Relaxed structures: amorphous SiO2/HfO2 with an oxide layer of 75% W and 25% Th

Each slab has the added oxide between SiO2 below and HfO2 above. Learned potentials melted, quenched and relaxed it. DFT then relaxed only its middle, for up to 12 steps.

A slab (Hf24O118Si24Th2W6), relaxed in r2SCAN:
174
Lattice="10.5 0 0 0 10.5 0 0 0 31" pbc="T T F"
O 3.696 0.195 5.457
O 1.957 2.213 5.495
O 0.95 10.071 5.544
O 6.264 9.827 5.657
O 7.103 7.134 5.83
O 8.821 9.131 5.84
Si 2.177 0.62 5.917
O 6.562 4.452 5.925
O 9.173 5.46 5.921
O 1.336 4.87 6.011
O 0.394 7.495 6.172
Si 5.102 0.3 6.314
O 3.919 3.954 6.27
Si 7.304 8.705 6.285
Si 10.387 9.056 6.328
O 5.554 1.892 6.433
Si 2.313 3.588 6.361
Si 7.601 5.665 6.367
Si 0.138 5.901 6.522
Si 5.445 3.518 6.728
O 2.238 0.575 7.526
O 4.855 10.169 7.798
O 2.057 3.175 7.909
O 6.982 8.707 7.899
O 10.259 9.547 7.871
O 7.612 5.646 7.99
O 0.058 5.784 8.136
O 5.776 3.847 8.317
Si 1.889 1.726 8.593
O 4.657 7.613 8.703
Si 5.565 8.991 8.663
O 0.335 1.472 8.989
Si 6.919 4.729 9.121
Si 10.296 10.442 9.199
O 2.035 7.041 9.374
Si 0.581 6.296 9.58
O 8.766 0.025 9.763
O 2.902 1.569 9.793
O 8.236 3.977 9.808
Si 3.61 6.906 9.787
O 6.112 9.617 10.037
O 3.582 5.301 10.141
O 0.851 9.842 10.292
O 0.283 4.917 10.432
O 6.236 5.397 10.428
O 10.231 7.43 10.391
Si 7.58 9.944 10.699
Si 9.287 4.488 10.963
O 4.067 7.687 11.134
O 8.056 8.523 11.287
Si 3.125 1.742 11.366
O 4.675 1.377 11.55
O 8.636 5.883 11.593
Si 9.162 7.413 11.626
O 2.714 3.262 11.75
Si 3.249 4.781 11.665
O 7.168 0.528 11.845
Si 1.201 9.931 11.863
Si 6.142 5.315 12.07
O 2.211 0.661 12.165
O 9.418 3.446 12.188
O 2.217 5.857 12.356
Si 5.66 0.512 12.488
O 4.644 4.821 12.456
Si 4.944 7.893 12.498
O 1.793 8.541 12.466
O 6.199 6.872 12.579
O 5.306 9.43 12.647
O 10.304 10.181 12.661
O 7.042 4.238 12.862
O 9.668 7.776 13.144
Si 2.345 7.218 13.242
O 3.891 7.49 13.674
W 8.511 3.588 13.916
O 5.508 1.113 13.95
W 9.771 9.334 14.289
O 10.212 2.733 14.561
O 8.108 9.729 14.566
O 1.618 7.041 14.655
O 8.783 5.012 14.791
O 7.614 2.44 14.946
O 0.153 0.257 15.09
O 10.303 8.305 15.732
O 5.567 8.545 15.701
Th 6.369 0.5 15.817
W 0.45 1.952 16.042
O 1.636 3.231 16.444
W 1.263 7.282 16.513
O 2.966 8.849 16.599
O 2.99 6.473 16.845
W 4.496 7.737 16.827
O 0.401 5.801 16.874
O 4.583 0.672 17.153
O 1.458 0.759 17.206
O 5.523 6.124 17.163
O 9.77 2.407 17.279
O 7.771 0.656 17.479
O 7.354 3.939 17.85
Hf 3.027 10.495 18.028
O 0.961 8.118 18.109
O 4.583 3.763 18.268
O 4.944 8.455 18.391
Th 0.822 4.177 18.516
W 5.967 4.835 18.45
Hf 8.101 1.86 18.905
O 9.618 3.24 19.609
O 3.105 1.272 19.733
O 0.219 5.956 19.739
O 2.797 9.215 19.748
O 5.894 6.361 19.772
O 6.3 1.463 19.876
O 2.519 3.884 20.012
O 9.301 0.775 20.136
O 6.184 3.977 20.187
O 2.837 6.693 20.246
Hf 1.108 7.926 20.157
Hf 4.346 2.914 20.326
Hf 4.442 7.901 20.397
O 9.668 8.116 20.748
O 4.587 9.665 21.426
Hf 2.69 0.249 21.453
O 1.067 9.555 21.506
Hf 6.259 0.429 21.613
Hf 9.715 2.8 21.556
O 8.327 4.429 21.601
Hf 2.407 5.203 21.63
Hf 9.62 6.032 21.554
O 7.552 9.514 21.611
Hf 9.472 9.962 21.616
Hf 6.324 5.43 21.667
O 0.539 4.339 21.825
O 4.303 4.369 21.761
O 4.389 1.665 22.013
O 0.887 1.628 22.053
O 1.037 6.845 22.098
O 7.793 6.803 22.113
O 4.739 6.919 22.088
O 8.001 1.686 22.153
O 2.677 0.398 23.72
O 6.181 0.398 23.72
O 9.68 0.398 23.721
O 2.684 5.649 23.72
O 6.186 5.648 23.717
O 9.682 5.647 23.719
O 2.685 2.925 23.92
O 6.187 2.927 23.917
O 9.685 2.926 23.918
O 2.684 8.177 23.914
O 6.183 8.176 23.912
O 9.684 8.175 23.915
Hf 0.933 1.814 24.206
Hf 4.437 1.815 24.205
Hf 7.934 1.813 24.206
Hf 0.934 7.065 24.202
Hf 4.433 7.064 24.2
Hf 7.934 7.064 24.199
Hf 2.685 4.4 25.307
Hf 6.187 4.403 25.305
Hf 9.684 4.4 25.306
Hf 6.183 9.648 25.304
Hf 2.683 9.651 25.305
Hf 9.682 9.65 25.305
O 0.931 0.445 25.679
O 4.431 0.446 25.676
O 7.932 0.446 25.681
O 0.934 3.253 25.734
O 4.438 3.256 25.731
O 7.935 3.257 25.731
O 0.935 5.695 25.675
O 4.437 5.696 25.674
O 7.934 5.699 25.677
O 0.933 8.505 25.727
O 4.434 8.504 25.728
O 7.931 8.505 25.724

A slab (Hf24O118Si24Th2W6), relaxed in r2SCAN:
174
Lattice="10.5 0 0 0 10.5 0 0 0 31" pbc="T T F"
O 8.274 3.358 5.443
O 6.327 1.685 5.524
O 5.627 4.313 5.758
O 10.084 5.055 5.852
O 4.597 10.316 5.884
O 1.891 0.118 5.983
Si 6.782 3.162 6.015
O 0.167 2.249 6.157
Si 9.652 3.538 6.299
O 1.067 7.062 6.305
O 9.02 7.674 6.324
O 9.786 10.264 6.284
O 7.184 9.766 6.387
Si 5.993 0.391 6.452
O 3.271 8.268 6.524
O 3.303 5.57 6.6
Si 3.222 9.884 6.605
Si 0.534 0.724 6.687
Si 10.114 6.482 6.662
Si 8.67 9.215 6.815
Si 4.653 4.762 7.024
Si 2.508 6.942 7.017
O 6.888 3.154 7.643
O 4.352 3.371 7.861
O 9.363 3.619 7.882
O 5.704 0.952 7.976
O 5.41 5.811 7.99
O 3.261 10.345 8.157
O 0.81 0.624 8.316
O 9.987 6.098 8.255
Si 5.638 2.513 8.449
O 8.748 9.251 8.436
O 2.224 7.022 8.609
Si 9.175 4.836 8.921
O 6.569 7.898 8.934
Si 2.168 0.381 9.206
O 7.698 5.417 9.185
Si 6.348 6.304 9.19
Si 7.712 8.846 9.633
O 2.806 1.621 9.96
O 5.813 2.767 10.03
Si 2.463 6.412 10.069
O 9.809 4.361 10.324
O 3.551 5.245 10.378
O 1.857 9.807 10.371
O 6.812 9.977 10.451
O 3.326 7.657 10.623
O 5.765 6.382 10.691
O 8.638 8.219 10.838
O 1.135 6.068 10.912
O 1.778 3.569 11.051
Si 2.939 9.042 11.259
Si 2.647 2.276 11.433
Si 0.546 4.586 11.352
O 4.36 9.748 11.529
Si 5.595 2.966 11.633
Si 4.594 5.709 11.571
Si 5.952 9.635 11.816
O 4.173 2.29 12.001
O 5.374 4.455 12.193
O 6.928 2.473 12.402
O 6.636 8.275 12.449
Si 8.292 8.382 12.434
O 1.889 1.521 12.643
O 2.268 8.732 12.698
O 3.801 6.428 12.825
O 0.169 4.292 12.868
O 6.107 0.215 12.998
O 9.398 1.788 12.98
O 8.552 9.878 13.049
O 9.204 7.351 13.28
W 7.791 1.107 13.388
Si 2.742 7.374 13.633
Hf 0.543 2.576 13.934
O 1.298 6.696 13.893
Si 10.339 7.173 14.448
Th 2.812 10.391 14.582
O 3.332 8.22 14.837
O 1.049 0.89 14.962
O 7.615 1.427 15.082
O 2.07 3.506 15.066
O 10.495 8.564 15.281
O 9.745 2.844 15.498
O 9.872 6.012 15.477
O 4.641 10.498 15.957
O 3.424 5.638 16.314
O 9.408 0.206 16.596
W 2.419 4.304 16.645
O 1.956 9.81 16.818
W 9.091 1.983 16.949
W 0.274 9.396 17.047
O 8.019 6.747 17.178
O 8.716 4.137 17.283
W 9.487 5.701 17.299
O 0.857 4.907 17.366
O 6.705 9.434 17.599
W 4.987 9.912 17.618
O 3.353 3.166 17.697
O 0.174 7.607 17.707
O 4.022 8.443 17.937
O 7.605 1.987 18.014
O 10.426 2.141 18.121
O 4.55 0.886 18.563
O 0.057 9.916 18.732
Th 7.161 7.538 19.136
O 9.508 5.928 19.213
O 5.593 3.804 19.61
O 5.276 6.41 19.576
Hf 3.841 2.621 19.678
O 2.161 6.46 19.683
O 2.016 3.785 19.805
Hf 0.429 7.616 19.843
O 5.487 9.056 19.822
O 2.073 8.924 19.871
Hf 7.127 2.515 20.013
Hf 3.765 7.741 20.037
O 8.999 8.419 20.018
Hf 0.486 2.489 20.135
O 9.048 3.332 20.051
O 2.353 1.358 20.316
O 7.615 0.663 20.613
O 5.297 1.616 20.86
O 7.394 6.1 21.035
O 0.049 0.869 21.241
Hf 9.078 4.998 21.244
Hf 5.513 5.135 21.223
Hf 2.106 5.164 21.291
Hf 9.047 9.942 21.315
Hf 1.897 10.226 21.327
O 0.249 6.226 21.391
Hf 5.728 10.266 21.356
O 3.822 3.785 21.639
O 3.824 6.383 21.625
O 3.809 9.271 21.732
O 0.38 3.71 21.795
O 7.217 3.675 21.77
O 0.344 8.887 21.763
O 7.276 9.004 21.881
O 2.055 4.907 23.433
O 5.557 4.911 23.435
O 9.048 4.912 23.436
O 2.055 10.156 23.429
O 5.556 10.16 23.43
O 9.047 10.16 23.43
O 2.059 2.381 23.624
O 5.56 2.383 23.63
O 9.058 2.384 23.628
O 2.058 7.63 23.626
O 5.558 7.633 23.63
O 9.057 7.633 23.628
Hf 0.309 3.496 23.916
Hf 3.809 3.496 23.916
Hf 7.308 3.501 23.919
Hf 0.308 8.745 23.912
Hf 3.81 8.745 23.913
Hf 7.307 8.75 23.916
Hf 2.058 0.909 25.012
Hf 5.559 0.91 25.015
Hf 9.057 0.911 25.014
Hf 2.058 6.159 25.016
Hf 5.559 6.161 25.02
Hf 9.056 6.162 25.019
O 0.31 2.056 25.441
O 3.808 2.056 25.442
O 7.309 2.058 25.442
O 0.307 4.866 25.387
O 3.808 4.865 25.389
O 7.306 4.867 25.397
O 0.309 7.308 25.442
O 3.807 7.308 25.443
O 7.309 7.309 25.444
O 0.306 10.115 25.381
O 3.807 10.115 25.384
O 7.306 10.117 25.392

A slab (Hf24O118Si24Th2W6), relaxed in r2SCAN:
174
Lattice="10.5 0 0 0 10.5 0 0 0 31" pbc="T T F"
O 10.432 10.447 5.226
O 2.629 0.649 5.326
O 0.204 5.222 5.324
O 7.85 9.579 5.349
O 2.8 4.302 5.443
O 0.784 2.546 5.504
O 8.093 5.905 5.514
O 5.471 4.987 5.555
O 6.049 7.687 5.708
O 9.876 7.841 5.677
O 5.212 10.276 5.723
Si 1.084 0.961 5.807
Si 1.238 4.073 5.905
Si 9.383 9.387 5.919
O 4.524 2.376 6.039
Si 6.55 6.152 6.022
Si 9.622 6.257 6.024
Si 4.257 4.004 6.138
Si 6.425 9.243 6.106
Si 4.026 0.804 6.195
O 1.032 0.646 7.395
O 1.184 4.244 7.517
O 9.28 9.691 7.524
O 6.723 6.075 7.616
O 9.85 6.064 7.643
O 3.598 0.367 7.728
O 4.113 4.438 7.696
O 6.734 9.429 7.709
Si 2.177 0.593 8.517
Si 0.467 5.274 8.537
Si 8.024 10.09 8.472
O 7.815 1.216 8.563
O 5.628 2.714 8.842
Si 4.691 4.007 9.132
O 1.591 6.286 9.136
O 2.172 2.047 9.182
Si 6.679 6.194 9.205
Si 6.916 2.1 9.636
O 10.469 4.339 9.732
O 6.016 7.586 9.699
O 1.737 10.055 9.694
O 5.638 5.11 9.778
O 8.106 5.796 9.886
O 8.233 9.508 9.95
O 3.553 3.84 10.271
O 7.729 3.266 10.425
Si 2.65 2.553 10.625
Si 2.051 6.624 10.659
O 6.356 1.15 10.826
O 3.638 6.865 10.79
O 4.402 9.352 10.781
Si 4.946 7.825 10.899
Si 8.143 4.685 11.111
O 1.227 7.916 11.116
Si 1.238 9.506 11.156
O 3.594 1.442 11.285
Si 0.461 4.256 11.285
O 1.339 2.909 11.521
Si 8.68 9.363 11.497
O 1.485 5.456 11.632
O 10.222 9.895 11.59
Si 3.833 10.447 11.842
O 8.416 7.834 11.948
O 9.513 4.39 11.979
O 7.213 5.408 12.234
O 5.763 7.596 12.285
O 2.339 9.965 12.28
Si 6.478 0.752 12.388
O 7.77 10.293 12.488
Si 7.224 6.984 12.709
O 5.065 0.106 12.897
O 6.656 2.074 13.339
O 7.524 7.062 14.273
O 4.719 3.811 14.526
O 10.396 6.155 14.827
O 3.047 6.096 14.922
W 6.208 2.911 14.952
O 1.646 0.833 15.065
O 7.539 4.012 15.158
O 1.455 8.367 15.331
W 1.434 6.474 15.626
O 6.512 1.265 15.886
O 4.267 8.549 15.88
W 1.124 10.041 16.046
O 1.717 4.504 16.084
Th 8.213 6.16 16.126
Hf 3.929 4.675 16.369
O 5.777 5.976 16.358
O 9.865 10.158 16.355
O 5.411 3.212 16.784
O 6.876 8.329 16.838
O 9.831 4.337 17.04
W 5.215 7.686 17.003
O 1.076 6.439 17.416
O 4.503 0.448 17.557
O 3.74 6.337 17.618
W 6.041 1.499 17.733
O 1.843 10.131 17.668
O 2.953 3.565 17.817
W 0.929 4.367 17.859
O 8.954 7.217 17.889
O 7.687 2.387 18.113
Th 8.793 9.691 18.437
O 6.77 0.123 18.691
O 0.588 2.851 18.79
O 4.805 8.331 18.774
Hf 3.429 10.166 19.078
O 5.195 2.213 19.276
O 10.105 5.079 19.389
Hf 8.813 3.28 19.547
O 2.067 5.028 19.523
O 7.593 5.034 19.553
O 4.688 4.882 19.683
Hf 3.539 6.638 19.671
O 7.471 8.284 19.713
O 2.454 8.437 19.683
O 9.682 0.963 19.82
O 2.552 1.331 19.777
Hf 3.452 3.268 19.838
O 10.061 8.571 19.844
Hf 8.777 6.712 19.941
O 4.745 10.29 20.686
Hf 0.776 1.529 20.888
O 7.327 2.956 20.94
Hf 5.998 8.667 20.937
O 5.011 6.894 21.02
Hf 0.746 4.908 21.149
Hf 6.152 4.917 21.087
Hf 1.011 8.285 21.094
Hf 5.941 1.548 21.217
O 10.054 3.223 21.22
O 10.186 6.63 21.447
O 2.099 3.24 21.454
O 2.239 6.593 21.457
O 4.749 3.134 21.572
O 1.519 10.185 21.613
O 7.204 10.36 21.583
O 7.524 6.535 21.66
O 6.085 8.503 23.01
O 0.864 1.488 23.187
O 0.975 4.928 23.212
O 6.119 5.051 23.168
O 0.919 8.326 23.238
O 6.219 1.478 23.332
O 3.485 4.981 23.334
O 3.407 8.443 23.275
O 3.424 1.325 23.42
Hf 2.584 3.189 23.562
O 8.679 4.682 23.624
Hf 2.378 6.644 23.581
Hf 2.296 10.14 23.645
Hf 7.411 10.138 23.568
Hf 7.62 6.508 23.751
O 8.655 8.534 23.795
O 8.73 1.05 24.22
Hf 7.532 2.987 24.71
Hf 4.894 8.416 24.689
Hf 10.258 4.868 24.808
Hf 5.014 5.117 24.843
Hf 10.316 8.209 24.846
Hf 4.946 1.23 24.942
Hf 10.491 1.53 24.941
O 4.17 3.194 25.012
O 1.255 3.193 25.088
O 1.064 6.62 25.15
O 6.243 6.946 25.125
O 6.189 9.953 25.138
O 3.751 6.734 25.179
O 9.124 6.56 25.269
O 0.663 10.104 25.294
O 3.64 10.077 25.251
O 9.342 3.14 25.65
O 6.702 4.473 25.63
O 6.472 1.92 25.95

A slab (Hf24O118Si24Th2W6), relaxed in r2SCAN:
174
Lattice="10.5 0 0 0 10.5 0 0 0 31" pbc="T T F"
O 8.019 7.15 5.431
O 6.321 9.27 5.536
O 5.318 6.712 5.682
O 4.869 4.063 5.823
O 8.17 0.663 5.886
Si 6.573 7.713 6.009
O 5.598 1.404 6.058
O 0.346 6.641 6.078
O 3.066 2.214 6.236
Si 6.651 0.181 6.323
O 2.818 5.676 6.329
Si 4.449 5.534 6.423
O 0.367 1.914 6.474
Si 9.285 6.987 6.469
Si 4.62 2.615 6.556
O 8.524 3.012 6.655
Si 9.27 1.555 6.751
O 1.88 10.378 6.801
Si 1.857 1.486 7.033
Si 1.638 6.504 7.08
O 9.398 8.479 7.122
O 8.886 5.684 7.352
O 2.342 7.92 7.4
O 6.735 7.722 7.628
Si 8.494 4.187 7.768
O 6.513 10.289 7.921
O 4.791 5.529 8.018
Si 1.972 9.331 8.034
O 9.37 0.597 8.074
O 4.869 2.918 8.157
Si 9.541 9.507 8.378
O 7.057 4.287 8.468
O 1.124 5.967 8.546
O 2.27 1.735 8.621
Si 6.81 8.898 8.738
O 9.59 3.572 8.796
Si 5.484 4.293 8.813
O 0.569 9.319 8.871
O 3.149 9.835 9.026
O 8.324 9.056 9.363
Si 2.814 0.756 9.814
O 5.768 8.461 9.878
Si 1.333 5.8 10.128
Si 9.669 3.802 10.417
O 5.178 4.494 10.366
O 2.542 4.747 10.417
O 3.987 1.509 10.65
O 10.464 5.176 10.715
O 1.695 0.327 10.903
O 1.641 7.211 10.855
O 8.166 3.925 10.999
Si 3.928 5.069 11.195
O 5.967 0.013 11.345
O 10.385 2.61 11.276
O 4.02 6.657 11.421
Si 5.392 8.983 11.353
Si 5.161 1.339 11.765
O 3.79 8.993 11.75
O 6.063 2.652 11.938
Si 2.757 7.673 11.978
Si 7.466 3.336 12.334
Si 1.303 10.313 12.364
O 6.179 8.211 12.529
O 10.274 0.292 12.61
Si 9.954 1.892 12.679
O 3.901 4.452 12.706
O 1.573 8.766 12.803
O 8.364 2.092 12.879
O 4.628 1.02 13.266
O 2.17 0.688 13.445
O 7.455 4.576 13.394
O 2.601 6.712 13.462
O 0.19 2.48 14.002
Si 3.623 5.452 13.956
Hf 5.97 7.895 14.387
O 4.923 6.242 14.482
W 3.541 0.335 14.625
O 7.689 6.949 14.581
O 4.428 9.272 14.745
O 10.114 5.714 14.755
W 8.407 5.286 14.932
O 2.838 4.633 15.098
Th 1.351 7.643 15.337
O 7.101 9.532 15.317
O 8.502 3.472 15.403
O 9.828 8.783 15.53
O 4.027 1.646 15.727
O 2.177 10.135 15.805
Hf 10.144 2.547 15.875
W 8.542 9.7 16.316
O 9.05 0.924 16.367
Hf 3.456 3.454 16.644
O 1.492 2.006 16.731
O 7.942 5.526 16.688
O 2.918 7.404 16.656
O 5.113 4.354 16.937
O 10.342 4.006 17.346
O 0.293 6.707 17.364
W 2.045 0.487 17.766
O 6.009 7.195 17.802
O 2.332 4.68 17.867
O 8.091 9.057 17.899
Hf 6.461 5.278 18.025
O 0.596 10.085 17.976
O 3.395 9.851 18.065
O 3.483 2.193 18.274
W 0.697 5.266 18.311
Th 3.835 7.603 18.68
O 6.87 3.213 18.79
O 5.005 5.653 19.591
O 7.89 6.061 19.578
O 1.849 6.467 19.634
Hf 7.362 8.04 19.558
O 5.464 8.807 19.673
O 1.94 0.934 19.758
O 8.147 0.909 19.8
O 5.357 0.988 19.982
O 10.461 4.744 19.969
Hf 3.628 2.233 20.216
W 6.947 2.192 20.236
O 9.105 8.691 20.347
O 2.785 3.879 20.932
O 5.346 3.19 21.042
O 3.251 9.039 21.03
O 8.067 3.34 21.169
Hf 8.647 5.243 21.299
Hf 1.637 5.455 21.333
Hf 5.195 9.933 21.347
Hf 1.821 10.325 21.447
Hf 4.999 5.104 21.471
O 6.934 8.912 21.532
Hf 8.598 10.207 21.464
O 10.418 0.522 21.906
O 3.377 0.999 21.933
O 6.813 5.938 21.941
O 6.863 0.955 21.983
O 10.319 6.161 22.018
O 3.397 6.252 21.982
O 1.619 4.941 23.609
O 5.115 4.942 23.612
O 8.624 4.944 23.611
O 1.615 10.192 23.604
O 5.125 10.193 23.605
O 8.619 10.194 23.604
O 1.623 2.22 23.792
O 5.118 2.221 23.798
O 8.62 2.22 23.798
O 1.62 7.466 23.802
O 5.12 7.468 23.8
O 8.618 7.469 23.8
Hf 3.369 1.102 24.083
Hf 6.869 1.103 24.086
Hf 10.371 1.101 24.085
Hf 3.369 6.349 24.095
Hf 6.868 6.352 24.091
Hf 10.369 6.35 24.094
Hf 1.622 3.685 25.19
Hf 5.119 3.685 25.193
Hf 8.622 3.685 25.191
Hf 1.619 8.936 25.189
Hf 5.12 8.937 25.189
Hf 8.619 8.94 25.189
O 3.369 2.532 25.618
O 6.869 2.538 25.614
O 10.373 2.536 25.611
O 3.365 4.976 25.568
O 6.87 4.979 25.562
O 10.374 4.978 25.569
O 3.372 7.786 25.62
O 6.868 7.789 25.618
O 10.367 7.788 25.617
O 3.367 10.226 25.551
O 6.871 10.232 25.561
O 10.368 10.23 25.559

A slab (Hf24O118Si24Th2W6), relaxed in r2SCAN:
174
Lattice="10.5 0 0 0 10.5 0 0 0 31" pbc="T T F"
O 5.676 0.878 5.361
O 5.989 3.707 5.493
O 4.788 8.552 5.577
O 7.83 5.786 5.768
O 5.156 6.067 6.123
Si 5.959 2.256 6.243
O -0.001 6.681 6.216
Si 5.198 10.013 6.18
Si 6.423 5.077 6.269
O 2.629 6.923 6.255
Si 4.192 7.309 6.483
O 2.158 2.069 6.637
O 1.403 4.589 6.632
Si 8.938 6.659 6.623
O 8.448 8.192 6.616
O 3.774 10.405 6.849
O 8.978 0.225 6.851
O 7.445 2.252 6.866
Si 1.363 6.176 6.955
O 10.113 2.678 7.159
O 6.44 9.789 7.201
O 4.737 2.256 7.343
Si 1.163 3.161 7.319
Si 3.377 1.341 7.433
Si 8.029 9.513 7.409
Si 8.837 1.728 7.463
O 6.666 4.734 7.863
O 8.926 6.031 8.134
O 4.245 7.67 8.08
O 1.363 6.406 8.583
O 6.693 7.176 8.704
Si 7.486 5.762 8.817
O 2.813 1.052 8.93
O 1.645 3.34 8.874
O 8.263 9.516 9.019
O 8.643 1.626 9.071
Si 5.213 7.354 9.321
Si 2.557 2.411 9.842
O 4.792 5.88 9.838
Si 8.174 0.35 9.929
O 3.859 3.395 9.969
Si 1.044 5.981 10.114
O 10.355 4.87 10.328
O 7.735 5.232 10.322
O 6.614 0.772 10.399
O 5.259 8.37 10.576
Si 3.919 4.844 10.713
O 2.382 5.393 10.831
O 0.6 7.287 10.957
O 9.054 0.118 11.247
O 1.85 1.974 11.216
Si 9.033 4.942 11.279
O 4.314 1.979 11.894
W 5.756 1.129 12
O 8.754 3.514 12.027
O 7.439 8.775 12.039
Si 5.828 8.528 12.099
O 4.437 4.786 12.216
O 9.29 6.094 12.382
Si 0.054 7.146 12.518
Si 8.757 9.605 12.544
O 5.215 10.012 12.591
Si 1.734 1.944 12.839
O 9.976 8.636 12.858
O 6.829 2.099 13.037
O 0.114 1.966 13.101
O 5.229 7.542 13.173
W 8.841 2.176 13.368
O 1.288 6.581 13.382
O 2.174 0.525 13.504
O 2.273 3.269 13.541
O 8.592 0.304 13.652
Th 3.052 5.29 13.851
O 6.863 9.16 14.742
O 8.793 2.926 14.868
Si 2.789 0.093 14.957
O 3.521 9.114 15.048
O 4.026 1.168 15.105
O 9.463 7.117 15.1
O 4.941 6.058 15.214
Hf 5.281 8.096 15.19
O 1.708 0.014 16.183
Si 7.314 9.733 16.222
O 5.903 3.189 16.307
O 2.958 4.994 16.27
O 6.494 0.624 16.383
O 8.872 9.976 16.503
W 10.227 6.79 16.602
Si 4.258 5.822 16.708
W 4.813 1.513 16.808
O 0.244 5.083 16.755
O 7.817 5.269 16.772
O 1.253 7.785 16.761
O 6.436 8.505 17.008
O 4.082 7.418 17.111
O 3.393 2.486 17.296
O 4.19 10.436 17.432
W 6.931 4.048 17.571
Hf 2.692 9.047 17.606
Hf 10.408 0.198 17.673
O 5.323 5.409 17.847
O 8.235 2.931 18.045
O 9.249 7.411 17.95
O 0.129 2.056 18.209
Th 1.646 3.849 18.202
O 5.609 1.957 18.562
Hf 5.621 7.591 18.834
O 1.452 9.946 18.775
O 2.632 5.438 19.196
O 9.456 9.964 19.212
O 3.814 8.584 19.294
O 7.229 6.571 19.449
O 6.671 4.099 19.561
O 6.815 9.078 19.633
O 10.386 4.519 19.718
O 3.757 3.191 19.922
Hf 8.706 7.994 19.853
Hf 9.201 2.779 19.988
W 5.447 2.599 20.266
O 0.13 7.813 20.393
O 7.409 1.721 20.503
O 4.921 6.592 20.708
O 10.379 1.496 20.834
Hf 0.163 10.063 20.989
Hf 3.435 5.047 21.055
O 5.115 1.166 21.239
Hf 7.141 5.4 21.165
Hf 0.319 5.88 21.244
Hf 3.509 8.268 21.233
Hf 6.849 10.38 21.199
O 8.777 6.548 21.396
O 2.246 6.707 21.461
O 5.399 4.03 21.649
O 8.568 3.959 21.573
O 8.712 9.431 21.603
O 1.721 4.233 21.679
O 5.288 9.139 21.745
O 1.938 9.413 21.674
O 3.545 0.047 23.313
O 0.037 0.052 23.314
O 7.044 0.051 23.314
O 0.037 5.301 23.313
O 3.546 5.297 23.312
O 7.043 5.3 23.312
O 0.049 2.776 23.51
O 3.549 2.771 23.505
O 7.049 2.774 23.51
O 0.048 8.026 23.51
O 3.55 8.022 23.506
O 7.05 8.025 23.511
Hf 1.799 3.888 23.797
Hf 5.299 3.889 23.797
Hf 8.798 3.891 23.8
Hf 1.8 9.138 23.797
Hf 5.3 9.139 23.798
Hf 8.798 9.142 23.802
Hf 0.048 1.305 24.899
Hf 3.549 1.302 24.897
Hf 7.049 1.304 24.9
Hf 0.048 6.555 24.898
Hf 3.55 6.551 24.895
Hf 7.049 6.552 24.899
O 1.796 0.009 25.267
O 5.3 0.009 25.27
O 8.794 0.012 25.274
O 1.802 2.45 25.323
O 5.297 2.45 25.324
O 8.8 2.454 25.325
O 1.796 5.259 25.265
O 5.299 5.258 25.268
O 8.794 5.261 25.272
O 1.801 7.7 25.323
O 5.298 7.7 25.324
O 8.8 7.703 25.326
